Relaxed structures from a DFT study of Cl substituting for Si at the coincidence interface of Si-terminated CoSi2(111) with N-terminated WC-type TaN(0001)

They can include metastable forms and reference structures, such as a clean host or a free molecule. Learned potentials proposed many of the starting structures, and made any amorphous part.

A periodic cell (ClCo35N48Si69Ta36), relaxed in r2SCAN with the first 45 atoms held:
189
Lattice="9.3964 3.255 0 -7.5171 6.51 0 -0.7754 0.2275 25.0582" pbc="T T T"
Ta 1.243 6.477 20.294
Ta -1.62 7.061 20.345
Ta -4.402 7.584 20.32
Ta 0.317 9.251 20.282
Ta 0.34 1.654 20.4
Ta -2.516 2.176 20.389
Ta 5.021 3.206 20.403
Ta 2.19 3.766 20.399
Ta -0.641 4.386 20.411
Ta -3.502 4.877 20.402
Ta -6.312 5.417 20.385
Ta 4.037 5.917 20.4
N -1.221 1.073 21.616
N 5.325 4.849 21.649
N 1.466 8.096 21.562
N -2.223 3.815 21.657
N -5.101 4.271 21.656
N -0.349 6.086 21.668
N -5.903 7.038 21.727
N -1.121 8.677 21.718
N 3.455 2.626 21.77
N 0.604 3.313 21.799
N 2.375 5.402 21.755
N -3.159 6.54 21.75
Si 0.085 7.573 22.545
Si -4.241 7.507 22.83
Si 1.646 4.193 22.98
Si -0.588 0.895 23.198
Si -2.207 4.074 23.346
Si 5.314 4.475 23.313
Si 3.679 7.435 23.266
Co -2.213 6.383 23.612
Co -6.064 6.495 23.664
Co 6.92 2.899 23.793
Co 3.489 3.047 23.754
Co 1.75 6.306 23.801
Co -0.223 3.015 23.899
Co -4.011 3.235 24.411
Si -0.274 5.268 24.539
Si -4.089 5.486 24.519
Si 1.522 8.485 24.531
Si -2.158 1.924 24.7
Si 1.625 2.029 24.684
Si 3.479 5.184 24.723
Si -2.314 8.387 24.719
Si -5.219 6.032 0.993
Si -1.388 5.992 0.984
Si 2.332 6.009 1.033
Si 0.403 9.22 1.047
Si 0.467 2.738 1.11
Si 4.198 2.753 1.094
Si 6.053 5.878 1.45
Co -3.3 4.865 1.689
Co 0.451 4.915 1.788
Co 2.314 8.182 1.76
Co -1.409 1.597 1.899
Co 2.344 1.632 1.87
Co 4.142 4.873 1.936
Co -1.468 8.117 1.867
Si -1.402 3.812 2.632
Si -3.326 7.01 2.624
Si 0.448 7.071 2.587
Si 4.163 7.098 2.616
Si 0.474 0.543 2.652
Si 6.067 3.74 2.684
Si 2.278 3.788 2.678
Si -3.318 4.836 4.086
Si 0.436 4.85 4.123
Si 2.315 8.129 4.104
Si -1.441 1.565 4.197
Si 2.308 1.593 4.172
Si 4.153 4.837 4.217
Si -1.461 8.093 4.164
Co -1.431 3.736 4.928
Co -3.347 6.989 4.909
Co 0.458 7.024 4.866
Co 4.181 7.042 4.897
Co 0.446 0.5 4.966
Co 2.273 3.742 4.99
Co 6.044 3.754 4.95
Si -1.425 5.936 5.591
Si 4.17 2.656 5.712
Si -5.215 5.918 5.744
Si 2.307 5.931 5.688
Si 6.05 5.929 5.675
Si 0.421 9.175 5.665
Si 0.433 2.638 5.781
Si 0.437 0.433 7.248
Si -1.411 3.662 7.205
Si 6.03 3.72 7.219
Si -3.343 7.019 7.177
Si 0.46 7.007 7.156
Si 4.121 6.971 7.181
Si 2.289 3.688 7.275
Co -1.406 5.922 7.857
Co 2.296 5.876 8.015
Co 5.991 5.908 7.995
Co 0.413 9.144 7.958
Co 4.187 2.633 8.053
Co -5.225 5.853 8.143
Co 0.433 2.548 8.159
Si -3.245 4.837 8.343
Si 0.405 4.827 8.639
Si -1.595 1.507 8.724
Si -1.464 8.044 8.749
Si 2.436 1.493 8.823
Si 4.125 4.776 8.828
Si 2.22 8.011 8.817
Si -1.531 5.811 10.118
Si 0.312 9.155 10.176
Si 6.002 5.743 10.252
Si 2.202 5.755 10.308
Si 4.172 2.604 10.37
Co -3.601 4.785 10.444
Si -5.534 5.945 10.393
Cl 0.46 2.297 10.469
Co 0.248 4.454 10.868
Co -1.582 1.438 11.134
Co -1.412 7.981 11.061
Co 4.152 4.854 11.163
Co 1.933 7.906 11.151
Co 2.44 1.427 11.422
Si -1.917 3.807 11.587
Si -3.296 6.702 11.603
Si 4.098 7.107 11.637
Si 0.176 6.496 11.703
Si 6.006 3.658 11.967
Si 2.188 3.943 12.256
Si -7.501 6.522 12.346
N -1.198 1.079 13.113
N 5.284 4.794 13.145
N -6.045 7.091 13.118
N -1.287 8.769 13.1
N 3.265 2.779 13.222
N 0.706 3.386 13.237
N 1.591 8.218 13.172
N -2.171 3.835 13.27
N -5.041 4.298 13.278
N 2.463 5.346 13.344
N -0.28 6.042 13.291
N -3.148 6.494 13.287
Ta 0.3 1.705 14.533
Ta -2.517 2.166 14.495
Ta 4.942 3.231 14.532
Ta -0.622 4.382 14.536
Ta -3.463 4.878 14.541
Ta 4.067 5.933 14.548
Ta -1.584 7.093 14.517
Ta -4.441 7.61 14.502
Ta 0.275 9.242 14.524
Ta -6.247 5.435 14.558
Ta 1.278 6.564 14.555
Ta 2.167 3.809 14.719
N -1.272 1.108 16.002
N -2.209 3.8 16.006
N -5.025 4.332 16.022
N 5.312 4.875 16.015
N -0.321 5.992 16.008
N -3.155 6.518 15.997
N -5.974 7.077 16.016
N 1.559 8.163 16.014
N -1.277 8.693 15.999
N 3.43 2.696 16.061
N 0.59 3.273 16.072
N 2.504 5.45 16.075
Ta 1.236 6.522 17.447
Ta -1.589 7.058 17.434
Ta -4.404 7.591 17.446
Ta 0.296 9.239 17.426
Ta 0.291 1.639 17.465
Ta -2.523 2.181 17.453
Ta 4.999 3.258 17.461
Ta 2.176 3.801 17.51
Ta -0.655 4.352 17.469
Ta -3.465 4.881 17.459
Ta -6.278 5.432 17.452
Ta 4.064 5.968 17.476
N 1.552 8.143 18.846
N -1.258 1.11 18.88
N 3.443 2.707 18.905
N 0.604 3.271 18.924
N -2.215 3.811 18.917
N -5.043 4.334 18.911
N 5.315 4.87 18.913
N 2.495 5.413 18.898
N -0.343 5.979 18.87
N -3.157 6.5 18.88
N -5.979 7.051 18.893
N -1.268 8.679 18.866

A periodic cell (ClCo35N48Si69Ta36), relaxed in r2SCAN with the first 45 atoms held:
189
Lattice="9.3964 3.255 0 -7.5171 6.51 0 -0.7754 0.2275 25.0582" pbc="T T T"
Ta 1.243 6.477 20.294
Ta -1.62 7.061 20.345
Ta -4.402 7.584 20.32
Ta 0.317 9.251 20.282
Ta 0.34 1.654 20.4
Ta -2.516 2.176 20.389
Ta 5.021 3.206 20.403
Ta 2.19 3.766 20.399
Ta -0.641 4.386 20.411
Ta -3.502 4.877 20.402
Ta -6.312 5.417 20.385
Ta 4.037 5.917 20.4
N -1.221 1.073 21.616
N 5.325 4.849 21.649
N 1.466 8.096 21.562
N -2.223 3.815 21.657
N -5.101 4.271 21.656
N -0.349 6.086 21.668
N -5.903 7.038 21.727
N -1.121 8.677 21.718
N 3.455 2.626 21.77
N 0.604 3.313 21.799
N 2.375 5.402 21.755
N -3.159 6.54 21.75
Si 0.085 7.573 22.545
Si -4.241 7.507 22.83
Si 1.646 4.193 22.98
Si -0.588 0.895 23.198
Si -2.207 4.074 23.346
Si 5.314 4.475 23.313
Si 3.679 7.435 23.266
Co -2.213 6.383 23.612
Co -6.064 6.495 23.664
Co 6.92 2.899 23.793
Co 3.489 3.047 23.754
Co 1.75 6.306 23.801
Co -0.223 3.015 23.899
Co -4.011 3.235 24.411
Si -0.274 5.268 24.539
Si -4.089 5.486 24.519
Si 1.522 8.485 24.531
Si -2.158 1.924 24.7
Si 1.625 2.029 24.684
Si 3.479 5.184 24.723
Si -2.314 8.387 24.719
Si -1.382 6.014 0.985
Si 2.344 6.029 1.033
Si -5.209 6.051 0.991
Si 0.416 9.239 1.048
Si 0.476 2.762 1.107
Si 4.211 2.78 1.091
Si 6.075 5.908 1.453
Co -3.292 4.895 1.698
Co 0.457 4.941 1.781
Co 2.332 8.199 1.764
Co -1.398 1.622 1.897
Co 2.359 1.658 1.859
Co 4.166 4.906 1.933
Co -1.457 8.148 1.868
Si 0.491 0.572 2.628
Si -1.389 3.842 2.635
Si 2.294 3.823 2.649
Si -3.315 7.044 2.615
Si 0.46 7.097 2.577
Si 4.183 7.125 2.636
Si 6.083 3.772 2.7
Si -3.286 4.891 4.089
Si 0.458 4.896 4.116
Si 2.354 8.175 4.111
Si -1.434 1.628 4.192
Si 2.335 1.649 4.157
Si 4.202 4.898 4.213
Si -1.44 8.154 4.165
Co 0.474 7.075 4.847
Co 0.459 0.575 4.923
Co -1.417 3.792 4.931
Co 2.321 3.806 4.943
Co -3.324 7.049 4.894
Co 4.244 7.091 4.936
Co 6.071 3.815 4.984
Si -1.416 5.991 5.588
Si 2.342 6.001 5.637
Si 0.46 9.232 5.643
Si 0.462 2.724 5.748
Si 4.2 2.707 5.721
Si -5.196 5.992 5.712
Si 6.097 5.979 5.757
Si 0.477 7.082 7.126
Si 0.451 0.568 7.195
Si -1.408 3.772 7.21
Si 2.373 3.776 7.211
Si -3.346 7.07 7.175
Si 4.234 7.07 7.227
Si 6.079 3.792 7.259
Co -1.433 5.999 7.847
Co 2.356 5.978 7.926
Co 0.462 9.205 7.926
Co -3.257 2.705 8.095
Co 4.209 2.675 8.074
Co -5.254 6.008 8.054
Co 0.522 2.727 8.164
Si 0.437 4.964 8.47
Si -3.319 4.977 8.551
Si -1.314 1.533 8.729
Si 4.176 4.855 8.708
Si -1.417 8.084 8.75
Si 2.289 8.098 8.802
Si 2.408 1.615 8.884
Si -1.381 5.759 10.119
Si 0.382 9.201 10.135
Si 2.398 5.882 10.203
Si -5.272 6.006 10.328
Si 0.541 2.269 10.384
Cl -3.011 2.665 10.423
Si 4.314 2.668 10.366
Co 0.627 4.481 10.6
Co -3.41 4.801 10.735
Co 4.392 4.96 11.017
Co -1.252 7.937 11.053
Co -1.337 1.368 11.216
Co 1.9 7.906 11.168
Co 2.501 1.58 11.483
Si -3.154 6.804 11.579
Si 4.001 7.207 11.632
Si 0.306 6.352 11.734
Si 6.111 3.577 12.02
Si 2.587 4.087 12.013
Si -0.69 3.533 12.146
Si -7.439 6.578 12.303
N 3.258 2.77 13.132
N 5.336 4.779 13.088
N -1.255 8.721 13.12
N -1.224 1.056 13.183
N -2.081 3.792 13.185
N -6.043 7.105 13.169
N 1.605 8.249 13.167
N -5.043 4.297 13.266
N 2.453 5.342 13.286
N -0.285 6.002 13.309
N -3.141 6.52 13.256
N 0.52 3.275 13.376
Ta -2.526 2.16 14.498
Ta 4.936 3.227 14.511
Ta -3.438 4.866 14.487
Ta 4.068 5.918 14.519
Ta -1.59 7.09 14.52
Ta -4.447 7.607 14.499
Ta 0.284 9.217 14.54
Ta 0.282 1.647 14.621
Ta 2.113 3.787 14.635
Ta -6.245 5.413 14.565
Ta 1.277 6.534 14.552
Ta -0.653 4.398 14.652
N -1.287 1.094 16.03
N 3.411 2.699 16.026
N -2.223 3.792 16.026
N -5.017 4.318 16.004
N 5.304 4.866 16.004
N 2.498 5.422 16.04
N -0.322 6.005 16.038
N -3.159 6.506 15.983
N -5.968 7.054 16.032
N 1.561 8.146 16.016
N -1.285 8.687 16.002
N 0.586 3.26 16.095
Ta 1.24 6.512 17.446
Ta -1.595 7.056 17.439
Ta -4.406 7.587 17.441
Ta 0.291 9.228 17.433
Ta 0.289 1.629 17.488
Ta -2.533 2.172 17.46
Ta 4.99 3.253 17.451
Ta 2.174 3.793 17.492
Ta -0.659 4.347 17.497
Ta -3.47 4.876 17.452
Ta -6.276 5.419 17.454
Ta 4.059 5.959 17.462
N 1.552 8.136 18.847
N -1.265 1.106 18.886
N 3.439 2.706 18.899
N 0.608 3.268 18.929
N -2.222 3.808 18.922
N -5.042 4.327 18.908
N 5.309 4.866 18.911
N 2.495 5.406 18.892
N -0.344 5.982 18.877
N -3.16 6.496 18.878
N -5.976 7.043 18.896
N -1.273 8.678 18.866

A periodic cell (Co35N48Si70Ta36), relaxed in r2SCAN with the first 45 atoms held:
189
Lattice="9.3964 3.255 0 -7.5171 6.51 0 -0.7754 0.2275 25.0582" pbc="T T T"
Ta 1.243 6.477 20.294
Ta -1.62 7.061 20.345
Ta -4.402 7.584 20.32
Ta 0.317 9.251 20.282
Ta 0.34 1.654 20.4
Ta -2.516 2.176 20.389
Ta 5.021 3.206 20.403
Ta 2.19 3.766 20.399
Ta -0.641 4.386 20.411
Ta -3.502 4.877 20.402
Ta -6.312 5.417 20.385
Ta 4.037 5.917 20.4
N -1.221 1.073 21.616
N 5.325 4.849 21.649
N 1.466 8.096 21.562
N -2.223 3.815 21.657
N -5.101 4.271 21.656
N -0.349 6.086 21.668
N -5.903 7.038 21.727
N -1.121 8.677 21.718
N 3.455 2.626 21.77
N 0.604 3.313 21.799
N 2.375 5.402 21.755
N -3.159 6.54 21.75
Si 0.085 7.573 22.545
Si -4.241 7.507 22.83
Si 1.646 4.193 22.98
Si -0.588 0.895 23.198
Si -2.207 4.074 23.346
Si 5.314 4.475 23.313
Si 3.679 7.435 23.266
Co -2.213 6.383 23.612
Co -6.064 6.495 23.664
Co 6.92 2.899 23.793
Co 3.489 3.047 23.754
Co 1.75 6.306 23.801
Co -0.223 3.015 23.899
Co -4.011 3.235 24.411
Si -0.274 5.268 24.539
Si -4.089 5.486 24.519
Si 1.522 8.485 24.531
Si -2.158 1.924 24.7
Si 1.625 2.029 24.684
Si 3.479 5.184 24.723
Si -2.314 8.387 24.719
Si -5.209 6.048 0.994
Si -1.38 6.009 0.986
Si 2.347 6.025 1.036
Si 0.416 9.232 1.05
Si 0.481 2.756 1.111
Si 4.211 2.771 1.094
Si 6.078 5.898 1.454
Co -3.291 4.887 1.698
Co 0.462 4.937 1.784
Co 2.331 8.196 1.769
Co -1.393 1.613 1.904
Co 2.361 1.65 1.872
Co 4.167 4.896 1.938
Co -1.456 8.137 1.873
Si -1.385 3.837 2.631
Si -3.313 7.035 2.632
Si 0.463 7.091 2.597
Si 4.182 7.118 2.632
Si 0.493 0.564 2.651
Si 2.296 3.814 2.664
Si 6.086 3.761 2.7
Si -3.287 4.877 4.094
Si 0.466 4.886 4.126
Si 2.351 8.168 4.123
Si -1.429 1.607 4.204
Si 2.339 1.631 4.176
Si 4.201 4.876 4.221
Si -1.43 8.13 4.174
Co -1.408 3.782 4.918
Co -3.315 7.03 4.921
Co 0.486 7.061 4.876
Co 4.234 7.079 4.922
Co 0.465 0.562 4.957
Co 2.321 3.787 4.963
Co 6.075 3.784 4.977
Si -1.407 5.971 5.602
Si 4.204 2.688 5.749
Si -5.191 5.971 5.738
Si 2.354 5.982 5.673
Si 6.097 5.962 5.719
Si 0.464 9.222 5.679
Si 0.459 2.711 5.78
Si 0.459 0.558 7.25
Si -1.436 3.738 7.205
Si 2.376 3.753 7.237
Si 4.246 7.047 7.222
Si -3.349 7.05 7.218
Si 0.488 7.077 7.155
Si 6.083 3.755 7.256
Co -1.448 5.973 7.861
Co 2.391 5.944 7.975
Co 0.473 9.204 7.976
Co 4.202 2.679 8.11
Co 6.109 5.912 8.054
Co -5.218 5.966 8.077
Co 0.493 2.719 8.199
Si 0.44 4.956 8.428
Si -3.304 4.864 8.667
Si -1.409 1.569 8.834
Si -1.424 8.082 8.775
Si 2.32 8.072 8.82
Si 2.394 1.573 8.921
Si 4.231 4.842 8.87
Si -1.38 5.825 10.121
Si 0.43 9.127 10.179
Si 2.373 5.846 10.254
Si 6.155 5.756 10.319
Si -5.199 5.903 10.344
Si 0.55 2.267 10.417
Si 4.248 2.65 10.4
Co 0.525 4.53 10.553
Co -3.217 4.688 10.862
Co -1.32 8.004 11.087
Co -1.421 1.391 11.197
Co 2.063 7.91 11.157
Co 4.237 4.902 11.266
Co 2.49 1.482 11.453
Si -3.134 6.782 11.619
Si 4.194 7.126 11.645
Si 0.303 6.463 11.697
Si -0.904 3.517 12.004
Si 6.073 3.659 11.972
Si 2.082 3.855 12.143
Si -7.428 6.582 12.282
N 5.297 4.785 13.133
N -1.273 8.766 13.096
N -1.211 1.053 13.157
N 3.211 2.738 13.166
N 0.54 3.297 13.24
N -2.136 3.82 13.19
N -6.039 7.093 13.171
N 1.616 8.249 13.154
N -5.031 4.299 13.29
N 2.442 5.283 13.255
N -0.283 6.029 13.27
N -3.149 6.515 13.292
Ta -2.526 2.166 14.496
Ta 4.927 3.222 14.513
Ta -3.446 4.868 14.52
Ta 4.058 5.909 14.52
Ta 1.283 6.542 14.522
Ta -1.582 7.094 14.511
Ta -4.453 7.603 14.511
Ta 0.285 9.225 14.519
Ta 0.28 1.665 14.591
Ta -0.644 4.406 14.596
Ta -6.247 5.416 14.563
Ta 2.124 3.787 14.669
N -1.286 1.097 16.014
N 3.412 2.7 16.037
N -2.215 3.796 16.016
N -5.02 4.318 16.011
N 5.301 4.868 16
N 2.498 5.428 16.04
N -0.323 5.999 16.014
N -3.156 6.51 15.991
N -5.976 7.061 16.026
N 1.56 8.145 16.006
N -1.284 8.69 15.992
N 0.579 3.266 16.081
Ta 1.236 6.514 17.438
Ta -1.593 7.056 17.434
Ta -4.407 7.587 17.445
Ta 0.291 9.23 17.425
Ta 0.286 1.632 17.478
Ta -2.531 2.174 17.455
Ta 4.992 3.254 17.452
Ta 2.171 3.796 17.497
Ta -0.659 4.349 17.483
Ta -3.469 4.877 17.456
Ta -6.279 5.421 17.452
Ta 4.059 5.961 17.463
N 1.55 8.137 18.843
N -1.264 1.107 18.881
N 3.439 2.707 18.9
N 0.605 3.269 18.925
N -2.219 3.808 18.918
N -5.044 4.329 18.907
N 5.31 4.866 18.91
N 2.493 5.409 18.891
N -0.344 5.981 18.871
N -3.159 6.497 18.878
N -5.978 7.045 18.894
N -1.271 8.679 18.863

A periodic cell (ClCo35N48Si69Ta36), relaxed in r2SCAN with the first 45 atoms held:
189
Lattice="9.3964 3.255 0 -7.5171 6.51 0 -0.7754 0.2275 25.0582" pbc="T T T"
Ta 1.243 6.477 20.294
Ta -1.62 7.061 20.345
Ta -4.402 7.584 20.32
Ta 0.317 9.251 20.282
Ta 0.34 1.654 20.4
Ta -2.516 2.176 20.389
Ta 5.021 3.206 20.403
Ta 2.19 3.766 20.399
Ta -0.641 4.386 20.411
Ta -3.502 4.877 20.402
Ta -6.312 5.417 20.385
Ta 4.037 5.917 20.4
N -1.221 1.073 21.616
N 5.325 4.849 21.649
N 1.466 8.096 21.562
N -2.223 3.815 21.657
N -5.101 4.271 21.656
N -0.349 6.086 21.668
N -5.903 7.038 21.727
N -1.121 8.677 21.718
N 3.455 2.626 21.77
N 0.604 3.313 21.799
N 2.375 5.402 21.755
N -3.159 6.54 21.75
Si 0.085 7.573 22.545
Si -4.241 7.507 22.83
Si 1.646 4.193 22.98
Si -0.588 0.895 23.198
Si -2.207 4.074 23.346
Si 5.314 4.475 23.313
Si 3.679 7.435 23.266
Co -2.213 6.383 23.612
Co -6.064 6.495 23.664
Co 6.92 2.899 23.793
Co 3.489 3.047 23.754
Co 1.75 6.306 23.801
Co -0.223 3.015 23.899
Co -4.011 3.235 24.411
Si -0.274 5.268 24.539
Si -4.089 5.486 24.519
Si 1.522 8.485 24.531
Si -2.158 1.924 24.7
Si 1.625 2.029 24.684
Si 3.479 5.184 24.723
Si -2.314 8.387 24.719
Si -1.376 6.017 0.983
Si 2.352 6.033 1.03
Si -5.206 6.058 0.988
Si 0.416 9.242 1.045
Si 0.478 2.763 1.107
Si 4.212 2.781 1.089
Si 6.081 5.916 1.454
Co -3.286 4.906 1.693
Co 0.47 4.944 1.776
Co 2.333 8.206 1.755
Co -1.396 1.621 1.897
Co 2.359 1.663 1.86
Co 4.173 4.907 1.931
Co -1.454 8.152 1.869
Si 0.494 0.575 2.637
Si -1.382 3.848 2.61
Si -3.312 7.057 2.63
Si 0.466 7.103 2.564
Si 4.187 7.134 2.613
Si 2.304 3.825 2.66
Si 6.087 3.776 2.706
Si -3.289 4.905 4.076
Si 0.477 4.897 4.103
Si 2.358 8.185 4.094
Si -1.424 1.613 4.188
Si 2.338 1.656 4.152
Si 4.202 4.903 4.206
Si -1.433 8.166 4.162
Co 0.494 7.086 4.833
Co 0.477 0.565 4.945
Co -1.408 3.789 4.886
Co -3.322 7.076 4.925
Co 4.238 7.104 4.897
Co 2.33 3.804 4.968
Co 6.067 3.817 5.001
Si -1.388 5.99 5.511
Si 2.354 6.008 5.643
Si 0.466 2.719 5.723
Si -5.184 5.984 5.723
Si 6.096 5.993 5.709
Si 0.458 9.236 5.655
Si 4.206 2.736 5.76
Si 0.516 7.117 7.115
Si 0.441 0.538 7.212
Si -1.38 3.736 7.152
Si 2.356 3.814 7.227
Si -3.305 7.122 7.179
Si 4.198 7.053 7.168
Si 6.076 3.823 7.277
Co -1.363 6.005 7.738
Co 2.358 6.002 7.952
Co 0.467 9.245 7.957
Co 0.466 2.724 8.137
Co -3.316 2.755 8.091
Co -5.196 5.925 8.142
Co 4.188 2.721 8.162
Si -3.185 4.958 8.284
Si 0.468 4.958 8.482
Si 2.284 1.564 8.585
Si -1.359 8.069 8.662
Si -1.428 1.606 8.784
Si 4.171 4.962 8.772
Si 2.258 8.085 8.831
Si -1.504 5.828 10.005
Si 0.347 9.151 10.186
Si 6.002 5.682 10.338
Si 2.231 5.79 10.253
Si 0.703 2.229 10.423
Co -3.547 4.712 10.375
Si -5.463 6.029 10.412
Cl 4.116 2.655 10.533
Co 0.291 4.428 10.602
Co -1.431 7.913 11.011
Co -1.37 1.514 11.057
Co 1.988 7.894 11.162
Co 4.111 5.011 11.409
Si -1.797 3.795 11.571
Si -3.235 6.503 11.609
Si 4.151 7.17 11.644
Co 2.501 1.469 11.733
Si 0.178 6.454 11.656
Si 1.837 3.868 12.227
Si -7.436 6.579 12.223
Si 6.455 3.764 12.261
N -1.282 1.033 13.086
N 5.317 4.779 13.118
N -1.289 8.738 13.072
N 3.207 2.725 13.207
N 2.455 5.271 13.222
N -6.071 7.112 13.171
N 1.612 8.243 13.156
N -2.168 3.81 13.255
N -5.029 4.314 13.294
N -0.29 6.014 13.259
N -3.147 6.46 13.296
N 0.632 3.302 13.377
Ta -2.529 2.178 14.537
Ta 4.928 3.214 14.516
Ta 4.058 5.911 14.518
Ta 1.272 6.535 14.512
Ta -1.582 7.087 14.509
Ta -4.449 7.591 14.532
Ta 0.285 9.207 14.531
Ta 0.266 1.674 14.592
Ta -0.64 4.373 14.566
Ta -3.469 4.864 14.553
Ta -6.261 5.415 14.563
Ta 2.16 3.785 14.711
N -1.288 1.091 16.025
N -2.216 3.792 16.022
N -5.034 4.316 16.019
N 5.296 4.865 16.011
N 2.501 5.438 16.048
N -0.325 5.988 16.004
N -3.156 6.508 16.001
N -5.984 7.062 16.031
N 1.553 8.143 16.001
N -1.285 8.684 15.997
N 3.425 2.684 16.052
N 0.587 3.26 16.091
Ta 1.233 6.511 17.435
Ta -1.592 7.051 17.433
Ta 0.29 9.226 17.43
Ta 0.285 1.629 17.484
Ta -2.532 2.172 17.465
Ta 4.993 3.25 17.459
Ta 2.173 3.793 17.509
Ta -0.659 4.346 17.48
Ta -3.471 4.874 17.465
Ta -6.284 5.419 17.455
Ta 4.057 5.959 17.469
Ta -4.408 7.582 17.454
N 1.548 8.134 18.845
N -1.264 1.105 18.886
N 3.441 2.704 18.905
N 0.603 3.269 18.928
N -2.219 3.808 18.921
N -5.046 4.328 18.911
N 5.309 4.865 18.914
N 2.492 5.41 18.895
N -0.344 5.978 18.871
N -3.158 6.495 18.882
N -5.98 7.043 18.898
N -1.271 8.675 18.865

A periodic cell (ClCo35N48Si69Ta36), relaxed in r2SCAN with the first 45 atoms held:
189
Lattice="9.3964 3.255 0 -7.5171 6.51 0 -0.7754 0.2275 25.0582" pbc="T T T"
Ta 1.243 6.477 20.294
Ta -1.62 7.061 20.345
Ta -4.402 7.584 20.32
Ta 0.317 9.251 20.282
Ta 0.34 1.654 20.4
Ta -2.516 2.176 20.389
Ta 5.021 3.206 20.403
Ta 2.19 3.766 20.399
Ta -0.641 4.386 20.411
Ta -3.502 4.877 20.402
Ta -6.312 5.417 20.385
Ta 4.037 5.917 20.4
N -1.221 1.073 21.616
N 5.325 4.849 21.649
N 1.466 8.096 21.562
N -2.223 3.815 21.657
N -5.101 4.271 21.656
N -0.349 6.086 21.668
N -5.903 7.038 21.727
N -1.121 8.677 21.718
N 3.455 2.626 21.77
N 0.604 3.313 21.799
N 2.375 5.402 21.755
N -3.159 6.54 21.75
Si 0.085 7.573 22.545
Si -4.241 7.507 22.83
Si 1.646 4.193 22.98
Si -0.588 0.895 23.198
Si -2.207 4.074 23.346
Si 5.314 4.475 23.313
Si 3.679 7.435 23.266
Co -2.213 6.383 23.612
Co -6.064 6.495 23.664
Co 6.92 2.899 23.793
Co 3.489 3.047 23.754
Co 1.75 6.306 23.801
Co -0.223 3.015 23.899
Co -4.011 3.235 24.411
Si -0.274 5.268 24.539
Si -4.089 5.486 24.519
Si 1.522 8.485 24.531
Si -2.158 1.924 24.7
Si 1.625 2.029 24.684
Si 3.479 5.184 24.723
Si -2.314 8.387 24.719
Si -1.416 6.041 0.991
Si -5.246 6.076 0.991
Si 2.304 6.056 1.029
Si 0.446 2.803 1.105
Si 4.183 2.798 1.089
Si 7.893 2.764 1.051
Si 6.005 5.96 1.458
Co -3.338 4.942 1.709
Co 0.417 4.977 1.796
Co 2.274 8.228 1.761
Co -1.455 1.686 1.885
Co 2.323 1.689 1.859
Co 4.115 4.928 1.926
Co -1.488 8.177 1.875
Si 0.436 0.612 2.589
Si -1.447 3.901 2.646
Si -3.354 7.096 2.646
Si 0.409 7.128 2.63
Si 4.121 7.162 2.613
Si 6.035 3.81 2.682
Si 2.243 3.859 2.654
Si -3.382 4.975 4.099
Si 0.373 4.976 4.136
Si 2.247 8.217 4.105
Si -1.531 1.725 4.185
Si 2.271 1.719 4.156
Si 4.115 4.954 4.2
Si -1.496 8.202 4.174
Co 0.363 0.632 4.86
Co -1.527 3.914 4.946
Co 2.237 3.888 4.947
Co -3.369 7.137 4.944
Co 0.382 7.127 4.942
Co 4.132 7.136 4.888
Co 5.983 3.868 4.952
Si -5.281 6.052 5.599
Si 0.37 9.308 5.641
Si 0.349 2.8 5.653
Si 4.108 2.803 5.745
Si 2.251 6.063 5.718
Si 5.999 6.054 5.712
Si -1.5 6.067 5.753
Si 0.307 0.646 7.138
Si -1.557 3.909 7.236
Si 5.957 3.888 7.209
Si 2.211 3.952 7.214
Si 4.106 7.109 7.172
Si -3.4 7.177 7.216
Si 0.357 7.151 7.235
Co -5.318 6.042 7.858
Co 0.347 9.338 7.928
Co 0.326 2.827 7.95
Co 5.972 5.992 8.055
Co -1.552 6.123 8.09
Co 2.242 6.095 8.071
Co 4.037 2.872 8.154
Si 2.163 1.662 8.467
Si -3.493 4.92 8.56
Si 0.371 4.979 8.715
Si -1.529 8.392 8.723
Si -1.501 1.714 8.8
Si 2.249 8.28 8.756
Si 4.057 5.067 8.879
Si -5.193 6.224 10.132
Si 0.347 9.278 10.142
Si 0.307 2.932 10.222
Si 5.95 5.98 10.336
Si 4.379 3.122 10.374
Si 2.158 6.187 10.364
Cl -1.713 6.37 10.413
Co 2.405 2.106 10.601
Co -3.35 4.95 10.748
Co 0.112 5.123 11.016
Co 2.252 8.497 11.053
Co -1.215 1.498 11.166
Co -1.427 8.467 11.219
Co 3.99 5.162 11.485
Si -1.631 3.667 11.647
Si 4.182 7.412 11.58
Si 0.933 0.882 11.722
Si 1.758 3.995 12.025
Si 0.448 7.296 12.007
Si -3.636 7.953 12.141
Si 6.477 3.844 12.299
N 2.544 5.238 13.139
N -0.232 6.034 13.08
N 1.529 8.119 13.121
N -1.378 1.071 13.169
N 5.317 4.783 13.171
N -3.191 6.613 13.179
N -1.254 8.731 13.184
N 0.715 3.256 13.289
N -2.148 3.795 13.268
N -5.024 4.328 13.262
N -6.01 7.068 13.308
N 3.47 2.617 13.367
Ta -0.593 4.366 14.52
Ta -3.447 4.903 14.488
Ta -6.295 5.392 14.521
Ta 4.08 5.912 14.506
Ta 1.305 6.465 14.507
Ta -1.557 7.046 14.486
Ta 0.321 9.208 14.539
Ta 0.266 1.642 14.558
Ta -2.518 2.199 14.57
Ta 4.997 3.226 14.617
Ta 2.228 3.738 14.638
Ta -4.437 7.549 14.644
N -1.274 1.091 16.027
N 0.614 3.253 16.047
N -2.192 3.81 16.007
N -5.017 4.323 15.99
N 5.315 4.876 16.041
N 2.522 5.404 16.026
N -0.307 5.962 15.992
N -3.132 6.49 16.016
N -6 7.037 16.041
N 1.561 8.116 15.998
N -1.254 8.657 16.021
N 3.447 2.684 16.09
Ta -6.277 5.407 17.446
Ta 1.247 6.496 17.426
Ta -1.575 7.038 17.434
Ta 0.305 9.217 17.433
Ta 0.295 1.627 17.473
Ta -2.518 2.175 17.47
Ta 5.008 3.246 17.485
Ta 2.184 3.786 17.492
Ta -0.641 4.338 17.461
Ta -3.46 4.869 17.452
Ta 4.067 5.958 17.463
Ta -4.402 7.572 17.476
N 1.556 8.126 18.843
N -1.255 1.103 18.884
N 3.444 2.704 18.911
N 0.612 3.265 18.92
N -2.21 3.81 18.916
N -5.041 4.325 18.906
N 5.316 4.868 18.918
N 2.498 5.403 18.889
N -0.334 5.969 18.867
N -3.15 6.488 18.884
N -5.98 7.037 18.899
N -1.261 8.666 18.871
